Relaxed structures: F-43m VFeSb(110) on P63mc InN(11-20)

3 cells of VFeSb(110) on 2 of InN(11-20), with [001] along [0001]; the film is strained by +0.8% and −0.3% in the plane and −0.3% along its normal. The learned potential PET-MAD placed the film on the substrate, for up to three pairs of terminations. DFT then relaxed up to 6 Å on each side of the interface, with the rest of the substrate held and the rest of the film rigid, and the same atoms of each slab alone.

The interface (33 Fe, 52 In, 52 N, 33 Sb and 33 V atoms), relaxed in r2SCAN+rVV10:
203
Lattice="5.723 0 0 0 12.2644 0 0 0 57.6" pbc="T T F"
N 0.712 1.997 6.906
N 3.573 4.13 6.909
N 0.712 8.13 6.906
N 3.573 10.263 6.909
In 2.737 2.245 7.155
In 5.599 3.882 7.158
In 2.737 8.377 7.155
In 5.599 10.014 7.158
In 0.01 0.993 8.658
N 3.57 1.031 8.703
N 0.709 5.1 8.704
In 2.872 5.137 8.661
In 0.01 7.125 8.658
N 3.57 7.163 8.703
N 0.709 11.232 8.704
In 2.872 11.269 8.661
N 0.695 2.032 10.46
In 2.865 2.053 10.497
In 0.003 4.077 10.498
N 3.556 4.099 10.46
N 0.695 8.164 10.46
In 2.865 8.185 10.497
In 0.003 10.209 10.498
N 3.556 10.231 10.46
In 0.011 1.022 12.239
N 3.566 1.022 12.239
N 0.705 5.11 12.239
In 2.872 5.11 12.239
In 0.011 7.154 12.239
N 3.566 7.154 12.239
N 0.705 11.242 12.239
In 2.872 11.242 12.239
N 0.705 2.044 14.009
In 2.872 2.044 14.009
In 0.011 4.088 14.009
N 3.566 4.088 14.009
N 0.705 8.176 14.009
In 2.872 8.176 14.009
In 0.011 10.22 14.009
N 3.566 10.22 14.009
In 0.011 1.022 15.779
N 3.566 1.022 15.779
N 0.705 5.11 15.779
In 2.872 5.11 15.779
In 0.011 7.154 15.779
N 3.566 7.154 15.779
N 0.705 11.242 15.779
In 2.872 11.242 15.779
N 0.705 2.044 17.55
In 2.872 2.044 17.55
In 0.011 4.088 17.55
N 3.566 4.088 17.55
N 0.705 8.176 17.55
In 2.872 8.176 17.55
In 0.011 10.22 17.55
N 3.566 10.22 17.55
In 0.011 1.022 19.32
N 3.566 1.022 19.32
N 0.705 5.11 19.32
In 2.872 5.11 19.32
In 0.011 7.154 19.32
N 3.566 7.154 19.32
N 0.705 11.242 19.32
In 2.872 11.242 19.32
N 0.705 2.044 21.09
In 2.872 2.044 21.09
In 0.011 4.088 21.09
N 3.566 4.088 21.09
N 0.705 8.176 21.09
In 2.872 8.176 21.09
In 0.011 10.22 21.09
N 3.566 10.22 21.09
In 0.011 1.022 22.86
N 3.566 1.022 22.86
N 0.705 5.11 22.86
In 2.872 5.11 22.86
In 0.011 7.154 22.86
N 3.566 7.154 22.86
N 0.705 11.242 22.86
In 2.872 11.242 22.86
N 0.692 2.111 24.554
In 2.837 2.088 24.55
In 0.022 4.156 24.642
N 0.714 8.197 24.64
In 2.886 8.162 24.617
In 5.695 10.231 24.631
N 3.574 4.11 24.696
N 3.523 10.223 24.682
N 3.497 0.934 26.246
N 3.727 7.131 26.327
In 5.682 1.201 26.361
N 0.771 5.119 26.444
N 0.578 11.39 26.379
In 2.942 5.122 26.514
In 0.138 7.215 26.523
In 2.708 11.167 26.452
In 2.963 1.952 27.955
In 0.156 3.654 27.956
In 2.654 7.994 27.98
In 5.308 10.835 28.174
N 3.654 4.121 28.478
N 3.121 10.284 28.499
N 5.024 0.611 28.977
N 5.398 8.914 29.07
Fe 2.39 3.05 30.06
V 3.758 5.114 30.096
Fe 2.548 11.157 30.129
Sb 0.89 5.176 30.238
V 3.975 9.019 30.195
V 3.867 0.763 30.317
Sb 1.028 0.897 30.329
Fe 2.589 6.995 30.331
Sb 1.141 9.031 30.568
V 0.944 3.001 32.228
Sb 3.805 2.982 32.167
Fe 5.25 0.89 32.305
Fe 5.321 4.956 32.347
Sb 3.788 11.092 32.306
V 1.042 6.983 32.398
Sb 3.929 7.032 32.356
Fe 5.271 9.125 32.414
V 0.93 11.166 32.365
V 3.823 0.933 34.297
Sb 0.973 0.952 34.33
Fe 2.445 2.951 34.281
V 3.868 4.961 34.315
Fe 2.409 7.021 34.33
V 3.866 9.087 34.349
Fe 2.373 11.159 34.327
Sb 1.011 4.968 34.366
Sb 1.022 9.081 34.377
Fe 5.262 0.909 36.356
V 0.978 2.953 36.357
Sb 3.844 2.952 36.355
Fe 5.262 4.997 36.356
V 0.978 7.041 36.357
Sb 3.844 7.04 36.355
Fe 5.262 9.085 36.356
V 0.978 11.13 36.357
Sb 3.844 11.128 36.355
Sb 0.983 0.908 38.378
V 3.84 0.909 38.379
Fe 2.4 2.953 38.379
Sb 0.983 4.996 38.378
V 3.84 4.997 38.379
Fe 2.4 7.041 38.379
Sb 0.983 9.084 38.378
V 3.84 9.085 38.379
Fe 2.4 11.129 38.379
Fe 5.262 0.909 40.402
V 0.978 2.953 40.402
Sb 3.844 2.952 40.401
Fe 5.262 4.997 40.402
V 0.978 7.041 40.402
Sb 3.844 7.04 40.401
Fe 5.262 9.085 40.402
V 0.978 11.13 40.402
Sb 3.844 11.128 40.401
Sb 0.983 0.908 42.424
V 3.84 0.909 42.425
Fe 2.4 2.953 42.425
Sb 0.983 4.996 42.424
V 3.84 4.997 42.425
Fe 2.4 7.041 42.425
Sb 0.983 9.084 42.424
V 3.84 9.085 42.425
Fe 2.4 11.129 42.425
Fe 5.262 0.909 44.448
V 0.978 2.953 44.448
Sb 3.844 2.952 44.447
Fe 5.262 4.997 44.448
V 0.978 7.041 44.448
Sb 3.844 7.04 44.447
Fe 5.262 9.085 44.448
V 0.978 11.13 44.448
Sb 3.844 11.128 44.447
V 3.803 0.91 46.42
Fe 2.366 2.95 46.403
V 3.803 4.998 46.42
Fe 2.366 7.038 46.403
V 3.803 9.086 46.42
Fe 2.366 11.126 46.403
Sb 0.943 0.907 46.514
Sb 0.943 4.995 46.514
Sb 0.943 9.083 46.514
Sb 3.82 2.953 48.395
Sb 3.82 7.042 48.395
Sb 3.82 11.13 48.395
Fe 5.179 0.909 48.525
Fe 5.179 4.997 48.525
Fe 5.179 9.085 48.525
V 0.964 2.953 48.607
V 0.964 7.041 48.607
V 0.964 11.129 48.607
V 3.687 0.912 50.295
Fe 2.305 2.95 50.303
V 3.687 5 50.295
Fe 2.305 7.038 50.303
V 3.687 9.088 50.295
Fe 2.305 11.126 50.303
Sb 0.789 0.905 50.725
Sb 0.789 4.993 50.725
Sb 0.789 9.081 50.725

The strained slab of F-43m VFeSb(110) alone (33 Fe, 33 Sb and 33 V atoms), relaxed in r2SCAN+rVV10:
99
Lattice="5.723 0 0 0 12.2644 0 0 0 34.56" pbc="T T F"
Sb 0.797 0.914 6.919
Sb 0.797 5.003 6.919
Sb 0.797 9.091 6.919
V 3.756 0.915 7.387
Fe 2.324 2.959 7.371
V 3.756 5.004 7.387
Fe 2.325 7.047 7.371
V 3.757 9.092 7.387
Fe 2.325 11.135 7.371
Fe 5.215 0.915 9.125
V 1.046 2.959 9.089
Fe 5.215 5.004 9.125
V 1.046 7.047 9.09
Fe 5.215 9.092 9.125
V 1.046 11.136 9.089
Sb 3.879 2.959 9.279
Sb 3.88 7.048 9.28
Sb 3.879 11.136 9.28
Sb 0.962 0.916 11.176
V 3.822 0.915 11.25
Fe 2.401 2.96 11.249
Sb 0.962 5.004 11.176
V 3.822 5.003 11.25
Fe 2.401 7.048 11.249
Sb 0.962 9.092 11.176
Fe 2.401 11.136 11.249
V 3.822 9.091 11.25
Fe 5.268 0.915 13.237
V 0.984 2.96 13.237
Sb 3.85 2.959 13.236
Fe 5.268 5.004 13.237
V 0.984 7.048 13.237
Sb 3.85 7.047 13.236
Fe 5.268 9.092 13.237
V 0.984 11.136 13.237
Sb 3.85 11.135 13.236
Sb 0.989 0.915 15.259
V 3.845 0.916 15.26
Fe 2.406 2.959 15.26
Sb 0.989 5.003 15.259
V 3.845 5.004 15.26
Fe 2.406 7.048 15.26
Sb 0.989 9.091 15.259
V 3.845 9.092 15.26
Fe 2.406 11.136 15.26
Fe 5.268 0.915 17.282
V 0.984 2.96 17.283
Sb 3.85 2.959 17.282
Fe 5.268 5.004 17.282
V 0.984 7.048 17.283
Sb 3.85 7.047 17.282
Fe 5.268 9.092 17.282
V 0.984 11.136 17.283
Sb 3.85 11.135 17.282
Sb 0.989 0.915 19.305
V 3.845 0.916 19.306
Fe 2.406 2.959 19.305
Sb 0.989 5.003 19.305
V 3.845 5.004 19.306
Fe 2.406 7.048 19.305
Sb 0.989 9.091 19.305
V 3.845 9.092 19.306
Fe 2.406 11.136 19.305
Fe 5.268 0.915 21.328
V 0.984 2.96 21.329
Sb 3.85 2.959 21.327
Fe 5.268 5.004 21.328
V 0.984 7.048 21.329
Sb 3.85 7.047 21.327
Fe 5.268 9.092 21.328
V 0.984 11.136 21.329
Sb 3.85 11.135 21.327
V 3.809 0.917 23.301
Fe 2.372 2.957 23.284
V 3.809 5.005 23.301
Fe 2.372 7.045 23.284
V 3.809 9.093 23.301
Fe 2.372 11.133 23.284
Sb 0.948 0.913 23.395
Sb 0.948 5.002 23.395
Sb 0.948 9.09 23.395
Sb 3.826 2.96 25.276
Sb 3.826 7.048 25.276
Sb 3.826 11.136 25.276
Fe 5.185 0.916 25.405
Fe 5.185 5.004 25.405
Fe 5.185 9.092 25.405
V 0.97 2.96 25.488
V 0.97 7.048 25.488
V 0.97 11.136 25.488
V 3.693 0.919 27.176
Fe 2.311 2.957 27.184
V 3.693 5.007 27.176
Fe 2.311 7.045 27.184
V 3.693 9.095 27.176
Fe 2.311 11.133 27.184
Sb 0.795 0.912 27.606
Sb 0.795 5 27.606
Sb 0.795 9.088 27.606
